Relaxed structures: amorphous In38Sn36Ga18Al8 oxide

A learned potential made each cell by melting and quenching, and DFT then relaxed it at 0 K.

A cell of the glass, with its volume free (Al3Ga7In14O62Sn13), relaxed in r2SCAN+rVV10:
99
Lattice="10.6568 0 0 0 10.6568 0 0 0 10.6568" pbc="T T T"
O 6.132 2.018 0.139
O 1.053 7.151 0.275
O 2.924 9.896 0.34
O 0.674 1.68 0.41
Ga 5.138 5.254 0.409
O 5.887 6.962 0.403
Sn 4.451 8.43 0.433
O 0.001 9.63 0.438
O 9.403 3.869 0.753
O 3.457 6.575 0.878
In 7.579 10.067 1.054
Sn 2.443 0.993 1.398
Sn 0.448 3.455 1.622
O 9.292 0.722 1.679
O 4.845 4.206 1.848
Sn 5.759 2.447 2.139
Sn 1.926 6.861 2.104
O 4.286 1.031 2.178
O 5.109 8.762 2.289
O 8.774 8.745 2.387
O 2.155 2.744 2.51
Sn 10.471 9.833 2.515
O 6.783 0.629 2.602
O 7.563 3.103 2.728
O 1.166 5.138 2.687
O 1.454 0.265 2.94
O 1.063 8.283 3.119
O 10.184 2.902 3.442
Sn 8.569 1.484 3.498
In 3.459 4.221 3.511
In 8.017 4.896 3.5
O 3.478 6.369 3.514
O 6.852 6.584 3.461
In 5.037 10.461 3.654
O 9.591 6.137 3.772
Sn 5.146 7.496 3.976
O 5.059 2.99 4.098
O 9.753 0.034 4.236
In 8.422 7.976 4.284
In 1.139 1.904 4.549
Ga 0.426 5.263 4.462
O 3.839 8.974 4.606
O 6.583 9.17 4.63
O 1.977 3.922 4.988
In 1.843 8.605 5.119
O 7.404 1.253 5.166
O 7.746 4.22 5.545
O 1.382 6.512 5.59
O 1.89 0.329 5.724
O 5.001 0.674 5.688
O 5.437 6.787 5.832
O 10.52 8.732 5.756
In 6.077 2.69 5.939
Al 6.692 10.348 5.997
O 10.242 1.923 6.072
O 10.506 4.707 6.188
O 8.388 7.117 6.187
Ga 3.528 10.61 6.603
In 10.195 10.591 6.64
Ga 1.792 4.897 6.734
Sn 7.014 5.808 6.791
O 8.205 10.064 6.918
Sn 9.191 3.365 6.951
O 5.543 4.415 7.037
In 10.314 7.005 6.995
O 2.779 8.884 7.051
O 5.655 9.628 7.414
In 4.51 7.69 7.469
O 2.562 3.38 7.639
O 3.275 5.805 7.624
O 7.57 2.447 7.75
Al 4.14 4.124 8.089
O 8.581 5.055 8.069
O 6.487 7.033 8.346
O 3.209 0.441 8.397
O 0.764 5.732 8.402
O 5.075 2.501 8.458
O 0.015 8.37 8.605
O 10.29 3.029 8.663
In 7.347 9.563 8.692
O 0.396 0.393 8.767
In 1.579 2.203 9.02
In 1.852 9.433 9.036
Ga 6.752 3.064 9.29
O 3.449 7.877 9.358
Sn 4.653 0.988 9.722
Sn 10.029 4.716 9.688
O 3.976 4.751 9.745
Sn 2.376 6.023 9.679
O 8.346 0.384 9.908
Ga 7.356 6.591 9.966
O 6.751 4.698 10.157
Ga 10.028 8.012 10.331
O 8.057 8.46 10.285
O 5.663 9.941 10.295
Al 10.027 0.567 10.413
O 9.166 6.354 10.379
O 3.176 2.038 10.51
O 1.293 4.385 10.547

A cell of the glass, with its volume free (Al3Ga7In14O64Sn14), relaxed in r2SCAN+rVV10:
102
Lattice="10.7928 0 0 0 10.7928 0 0 0 10.7928" pbc="T T T"
O 1.712 8.296 0.224
O 0.715 2.569 0.409
O 0.462 10.682 0.412
O 7.068 4.576 0.472
O 7.357 9.831 0.634
O 5.755 1.439 0.815
O 4.432 9.431 0.883
Ga 5.299 3.312 0.985
Sn 2.81 6.734 0.976
O 3.444 3.192 1.14
In 0.076 4.601 1.315
O 4.649 5.77 1.345
O 2.955 0.591 1.592
Sn 10.349 1.342 1.581
O 9.672 8.831 1.588
O 9.097 3.139 1.799
O 9.386 5.969 2.14
Sn 4.785 0.153 2.165
Al 8.032 9.782 2.308
Sn 7.618 5.091 2.405
O 1.113 6.365 2.48
In 2.488 2.247 2.723
O 6.301 3.46 2.651
O 3.477 7.554 2.712
O 8.974 0.461 2.75
O 1.099 3.764 2.948
Sn 10.274 7.567 3.071
O 6.506 10.516 3.064
O 0.758 1.13 3.163
Al 4.756 6.355 3.18
O 6.496 6.459 3.176
O 8.489 8.627 3.617
O 4.336 1.737 3.653
In 8.141 2.212 3.653
O 3.799 4.906 3.73
O 3.922 10.026 3.948
O 0.818 8.875 4.079
O 8.203 4.279 4.198
Sn 1.786 5.031 4.275
In 5.22 3.447 4.466
Sn 2.993 8.383 4.522
In 0.058 0.012 4.726
In 5.515 0.222 4.932
O 4.664 7.208 4.947
O 9.751 6.919 5.075
O 9.556 1.68 5.24
O 6.733 1.92 5.201
O 1.93 6.732 5.236
O 0.022 4.511 5.495
Sn 8.112 8.212 5.512
O 2.442 3.539 5.565
O 6.619 9.443 5.742
Sn 8.91 5.048 5.899
O 7.333 6.429 6.011
O 9.832 9.439 6.11
O 1.446 0.839 6.198
O 5.197 4.373 6.297
In 0.517 7.818 6.331
In 0.601 2.768 6.444
O 2.432 9.04 6.453
Ga 8.371 1.907 6.726
Sn 5.41 6.418 6.675
O 4.741 0.227 6.876
O 7.894 3.663 7.014
Ga 3.232 4.176 7.11
Sn 2.849 0.181 7.452
O 7.754 0.362 7.531
O 3.619 5.919 7.519
Ga 6.12 9.806 7.521
O 9.595 5.852 7.657
O 10.005 2.029 7.803
O 5.245 8.133 7.787
O 8.017 8.42 7.778
Ga 9.079 9.935 7.765
O 3.929 2.748 8.062
In 5.96 3.527 8.212
O 1.49 4.034 8.25
O 1.131 7.206 8.212
In 3.148 7.749 8.344
O 6.307 5.648 8.567
O 3.217 9.699 8.95
O 10.43 9.923 8.946
Sn 0.305 5.549 9.035
In 8.119 6.657 8.964
O 2.095 1.189 9.152
O 6.067 10.309 9.316
In 0.019 1.287 9.489
O 7.163 2.411 9.475
In 2.77 3.196 9.953
O 9.913 7.048 10.038
O 4.845 4.13 10.063
O 9.78 4.426 10.169
O 4.196 7.168 10.155
Ga 7.074 0.731 10.424
Al 5.533 5.764 10.443
Sn 5.796 8.732 10.496
Ga 8.391 3.275 10.636
O 6.835 7.094 10.635
Sn 10.588 8.8 10.639
O 8.977 1.324 10.724
O 1.658 5.356 10.686
In 2.558 10.298 10.775

A cell of the glass, with its volume free (Al3Ga6In15O64Sn14), relaxed in r2SCAN+rVV10:
102
Lattice="10.905 0 0 0 10.905 0 0 0 10.905" pbc="T T T"
O 6.981 0.549 0.009
O 3.149 8.299 0.013
Sn 0.26 4.925 0.108
In 7.443 4.729 0.395
In 5.516 9.828 0.362
O 4.766 2.713 0.627
Sn 8.775 1.191 0.654
O 0.215 6.849 0.701
O 5.961 6.088 0.793
O 10.66 9.443 0.932
O 10.774 1.501 1.025
O 3.192 5.825 1.028
O 8.265 2.964 1.407
In 1.907 7.55 1.545
O 8.47 8.165 1.498
Sn 1.089 10.853 1.66
O 4.294 10.844 1.918
O 0.121 4.29 2.051
O 8.312 5.544 2.085
Sn 4.027 1.9 2.24
O 8.493 0.118 2.289
O 6.176 9.223 2.295
In 6.794 7.098 2.421
O 2.056 1.377 2.649
Ga 9.538 9.307 2.585
O 2.134 9.294 2.665
O 2.992 3.55 2.912
Sn 9.175 3.988 2.937
Sn 3.702 5.42 2.972
Ga 1.156 3.029 3.177
O 1.885 6.404 3.236
O 5.606 4.713 3.349
O 4.665 7.222 3.271
O 5.704 1.773 3.419
In 4.2 9.293 3.434
O 10.869 10.519 3.414
Sn 6.889 10.797 3.496
O 10.536 7.834 3.719
O 10.351 2.491 3.823
O 8.47 9.394 4.218
Ga 6.301 3.285 4.362
Al 0.622 6.087 4.384
O 7.148 6.891 4.474
O 8.079 3.658 4.555
O 9.787 5.608 4.584
In 1.114 9.048 4.69
O 1.036 4.337 4.828
In 9.738 0.611 4.937
O 5.575 10.163 4.865
O 7.69 1.027 4.997
O 3.51 5.282 5.029
Sn 8.925 7.5 4.958
In 5.449 5.997 5.267
O 3.11 9.159 5.269
O 2.626 2.239 5.654
Al 2.565 3.977 5.717
O 0.938 7.123 5.83
In 9.901 3.923 5.908
O 5.68 3.975 6.016
O 0.227 10.248 6.181
O 10.362 1.964 6.541
In 6.595 0.113 6.575
In 1.425 1.02 6.721
O 5.244 7.228 6.888
O 8.708 7.903 6.861
Sn 3.999 8.841 7.003
O 8.642 10.683 7.212
O 2.236 4.619 7.345
O 8.497 3.688 7.531
O 10.355 5.446 7.515
Sn 1.18 6.423 7.69
O 5.675 9.629 7.731
In 6.33 4.071 7.919
Ga 9.56 9.226 7.873
O 2.735 10.444 7.893
O 6.583 1.674 8.011
In 8.776 1.707 8.043
O 2.721 7.722 8.105
In 6.856 7.794 8.25
O 7.421 5.79 8.458
O 1.487 1.888 8.659
Al 9.092 4.986 8.677
O 4.036 2.476 8.833
O 0.064 8.295 8.836
Sn 2.796 4.025 9.206
O 4.465 5.166 9.229
Ga 3.011 0.874 9.264
O 8.448 8.79 9.395
In 1.875 9.141 9.475
O 1.548 5.703 9.58
O 9.66 0.971 9.729
O 6.956 3.415 9.831
O 10.121 3.661 9.794
O 4.571 0.177 9.936
Sn 5.707 1.838 9.976
O 5.64 8.143 9.988
Ga 0.33 2.066 10.133
O 9.225 5.885 10.281
O 1.813 0.044 10.603
Sn 4.421 6.656 10.553
O 1.689 3.373 10.79
Sn 9.59 7.889 10.773

A cell of the glass, with its volume free (Al3Ga7In14O62Sn13), relaxed in r2SCAN+rVV10:
99
Lattice="10.814 0 0 0 10.814 0 0 0 10.814" pbc="T T T"
O 4.383 2.495 0.037
O 5.765 7.776 0.078
O 9.735 3.383 0.189
Al 2.428 8.855 0.309
O 1.8 4.093 0.379
O 10.012 0.071 0.457
O 7.004 2.481 0.592
O 8.481 7.145 0.732
O 2.867 7.208 0.669
Ga 0.764 0.592 1.279
O 5.075 10.587 1.286
Al 0.182 3.811 1.356
In 3.165 5.356 1.501
Sn 6.645 6.981 1.64
O 1.929 9.888 1.632
Sn 5.082 1.694 1.747
In 8.711 10.037 1.942
O 10.387 8.269 2.005
O 0.817 2.305 2.116
O 0.547 5.394 2.204
Sn 7.619 3.289 2.406
O 5.513 3.582 2.401
O 7.593 5.385 2.447
In 9.507 6.349 2.447
O 8.34 1.288 2.489
O 4.891 6.422 2.514
O 3.311 1.383 2.771
O 7.427 8.483 2.845
O 9.562 3.716 2.873
O 10.703 10.796 3.059
Sn 0.912 9.055 3.293
Ga 2.149 2.596 3.427
O 2.805 4.357 3.377
O 5.804 1.145 3.645
In 9.836 1.838 3.879
O 2.033 7.404 3.875
In 5.104 5.03 4.024
In 4.132 10.789 4.139
In 1.169 5.538 4.26
O 7.222 3.3 4.426
O 4.829 8.859 4.543
O 9.851 6.258 4.595
O 2.253 9.945 4.648
In 6.748 8.192 4.81
O 1.052 2.17 4.868
O 6.616 6.134 5.047
Al 5.922 2.194 5.112
O 10.678 8.893 5.072
In 8.292 4.891 5.33
Sn 3.231 8.026 5.408
O 9.336 0.606 5.522
O 4.887 3.677 5.581
O 3.758 6.087 5.628
O 4.416 1.152 5.841
In 0.529 10.81 5.801
O 9.471 3.239 5.879
O 1.331 4.792 6.159
Sn 9.715 7.626 6.317
O 8.007 8.63 6.312
Ga 0.443 3.219 6.497
O 6.768 1.615 6.588
Sn 8.708 1.716 7.108
Sn 4.262 4.809 7.142
O 8.732 5.978 7.091
O 3.338 8.834 7.14
O 0.659 7.264 7.2
O 0.282 1.591 7.355
Sn 4.959 1.367 7.711
O 0.939 10.014 7.683
O 5.18 3.329 8.225
O 10.746 3.947 8.246
O 5.265 6.232 8.198
Ga 1.845 8.496 8.2
Sn 1.055 5.558 8.267
O 3.02 1.461 8.412
O 2.689 4.237 8.357
In 7.321 6.871 8.406
O 8.982 0.343 8.546
Ga 1.277 0.686 8.646
O 6.441 8.838 8.633
O 2.578 6.788 8.712
O 9.135 8.16 8.698
O 8.291 2.847 8.771
Ga 8.075 9.657 8.877
O 5.901 0.636 9.22
Ga 9.312 4.393 9.45
O 7.608 5.241 9.714
O 10.587 5.9 9.828
Sn 4.208 6.96 9.846
Sn 2.718 2.873 9.911
O 3.743 9.102 9.92
In 6.087 3.818 10.034
O 1.1 8.8 9.975
O 1.401 1.324 10.376
In 8.68 1.48 10.437
Sn 5.631 9.822 10.351
In 10.165 7.822 10.505
O 4.554 5.169 10.69
O 7.647 10.097 10.782

A cell of the glass, with its volume free (Al3Ga7In14O62Sn13), relaxed in r2SCAN+rVV10:
99
Lattice="10.771 0 0 0 10.771 0 0 0 10.771" pbc="T T T"
O 10.163 7.289 0.133
In 8.177 8.5 0.145
In 2.964 9.243 0.122
O 2.165 7.249 0.283
O 3.234 3.033 0.409
In 7.329 3.052 0.394
O 4.547 5.813 0.76
Ga 2.716 1.345 0.942
Al 9.188 5.757 0.875
Sn 5.692 0.006 1.012
Ga 10.511 0.199 1.234
O 7.831 6.829 1.426
O 6.016 1.889 1.463
Al 3.195 6.602 1.538
O 1.225 9.645 1.523
O 8.538 4.19 1.565
O 3.779 0.029 1.713
O 1.004 1.594 1.673
Ga 0.141 8.091 1.732
O 9.437 9.346 1.693
In 4.335 4.015 1.851
O 3.797 8.103 2.222
O 9.181 1.182 2.335
O 6.465 9.527 2.42
O 10.083 6.113 2.458
O 2.586 5.309 2.552
O 3.287 2.393 3.089
In 8.979 3.208 3.235
O 1.167 7.567 3.174
Ga 5.301 8.292 3.294
In 8.262 10.308 3.258
Ga 0.972 5.673 3.423
Sn 8.178 6.631 3.401
O 5.604 3.975 3.452
Sn 1.398 2.033 3.59
O 0.332 3.79 3.607
In 2.333 9.246 3.627
O 6.22 6.84 3.903
O 0.935 0.055 4.151
O 8.651 8.39 4.159
O 8.26 4.963 4.452
O 4.282 9.209 4.539
Sn 4.839 2.524 4.552
O 6.202 0.93 4.7
O 9.184 2.512 5.1
O 8.719 10.709 5.281
O 0.881 5.769 5.408
O 3.71 1.033 5.451
O 0.927 2.11 5.577
O 3.368 3.552 5.647
In 6.342 5.485 5.645
O 2.022 8.481 5.674
Ga 5.083 10.464 5.673
In 10.501 3.975 5.88
O 4.24 6.387 5.911
Sn 10.687 0.234 5.988
O 6.096 3.258 6.058
In 7.672 1.682 6.183
Sn 8.318 8.818 6.197
O 6.386 9.227 6.265
O 7.967 6.874 6.351
Ga 0.616 7.458 6.447
O 10.333 9.021 6.383
Sn 2.849 5.17 6.692
Sn 2.553 1.919 6.822
Sn 3.595 8.143 6.855
O 4.246 9.981 7.34
O 1.396 0.353 7.438
O 9.559 1.165 7.433
O 1.513 3.795 7.43
O 9.33 4.158 7.546
O 2.08 6.824 7.646
O 6.432 5.184 7.797
O 10.327 6.877 7.97
O 6.838 1.355 8.111
In 5.638 3.185 8.173
In 8.35 6.055 8.223
O 8.129 9.489 8.247
O 3.716 2.233 8.387
O 3.768 4.852 8.537
O 4.572 7.62 8.526
In 5.983 9.185 8.518
Sn 8.549 0.532 9.072
O 1.471 8.964 9.19
Al 1.089 10.738 9.17
Sn 10.188 3.628 9.254
Sn 2.471 3.588 9.44
O 0.883 2.311 9.491
Sn 0.908 7.034 9.461
O 7.116 7.363 9.522
In 5.378 5.993 9.589
O 0.969 4.974 9.872
O 8.825 2.312 9.986
O 8.973 5.069 10.025
O 5.862 3.924 10.111
O 10.298 10.743 10.097
O 2.457 0.387 10.17
O 5.011 9.537 10.388
O 7.484 10.516 10.689

A cell of the glass, with its volume free (Al3Ga7In14O64Sn14), relaxed in r2SCAN+rVV10:
102
Lattice="10.8415 0 0 0 10.8415 0 0 0 10.8415" pbc="T T T"
O 7.684 1.87 0.373
O 5.966 10.329 0.501
O 9.355 5.966 0.786
O 1.764 9.869 0.761
O 6.844 4.381 0.917
Sn 2.333 5.826 0.889
O 1.983 1.882 1.046
Sn 9.803 7.949 1.097
Sn 0.361 0.451 1.221
Sn 6.161 8.583 1.31
Sn 8.717 3.42 1.463
O 1.188 7.356 1.832
O 9.763 9.893 1.755
In 6.626 0.874 1.953
O 4.755 1.984 2.02
O 3.974 5.448 2.046
O 7.155 7.035 1.974
O 10.4 2.218 2.058
O 4.404 8.187 2.246
Ga 1.275 2.967 2.428
O 1.323 4.77 2.362
In 5.499 3.92 2.503
In 2.437 9.177 2.658
O 7.366 2.633 2.881
O 6.899 9.782 2.879
O 1.17 0.075 3.123
O 9.131 4.474 3.19
O 9.647 7.602 3.154
In 8.11 6.197 3.636
In 0.618 6.343 3.622
Sn 4.387 6.723 3.581
O 3.953 10.286 3.638
Sn 3.966 1.413 3.842
O 6.053 5.51 3.928
In 8.91 9.598 3.898
O 2.138 2.374 3.997
O 2.484 7.539 4.12
O 9.136 0.818 4.355
O 4.455 3.46 4.366
O 5.871 0.915 4.52
Ga 5.718 9.88 4.472
In 8.603 2.907 4.655
Sn 0.277 0.781 4.806
O 10.732 2.717 5.134
O 10.711 9.571 5.063
O 5.105 8.1 5.188
O 0.039 5.481 5.336
O 3.824 5.734 5.315
O 7.355 9.417 5.376
Al 5.398 4.68 5.518
O 8.548 6.919 5.616
Ga 3.072 3.244 5.725
O 6.785 3.462 5.671
O 3.558 1.439 5.936
Sn 3.059 7.443 6.172
Sn 6.883 7.781 6.399
O 2.686 9.384 6.387
In 5.828 1.85 6.51
O 8.955 4.115 6.523
O 6.292 5.867 6.601
Ga 10.146 6.669 6.664
O 1.103 7.402 6.692
O 0.794 0.499 6.796
Sn 0.069 3.828 6.808
O 4.624 3.708 6.934
Sn 0.584 9.302 6.927
O 2.053 4.002 7.015
O 5.481 0.055 7.304
In 3.386 0.042 7.638
Sn 7.408 4.557 7.696
O 9.673 8.402 7.658
O 3.784 6.723 7.944
O 10.782 5.477 7.981
O 10.549 2.377 8.186
O 6.864 8.353 8.267
O 7.21 2.608 8.368
In 3.619 4.673 8.504
Al 0.758 0.983 8.641
O 1.254 9.883 8.751
O 2.418 1.491 8.892
O 8.438 5.84 8.941
Al 8.464 8.882 8.927
O 8.14 10.629 8.98
O 5.942 4.917 9.13
O 4.107 9.541 9.157
In 6.022 10.542 9.276
In 8.903 1.731 9.426
Ga 4.313 7.769 9.391
O 4.883 1.456 9.907
Sn 10.299 5.453 9.899
O 10.649 0.738 10.168
In 6.024 3.114 10.192
O 10.825 7.689 10.202
Ga 1.54 8.718 10.173
O 1.353 4.946 10.279
O 9.457 3.642 10.444
O 3.772 3.866 10.426
Ga 3.203 2.057 10.493
O 2.819 7.378 10.466
In 7.246 6.171 10.639
O 5.576 7.382 10.626
O 8.213 8.31 10.643
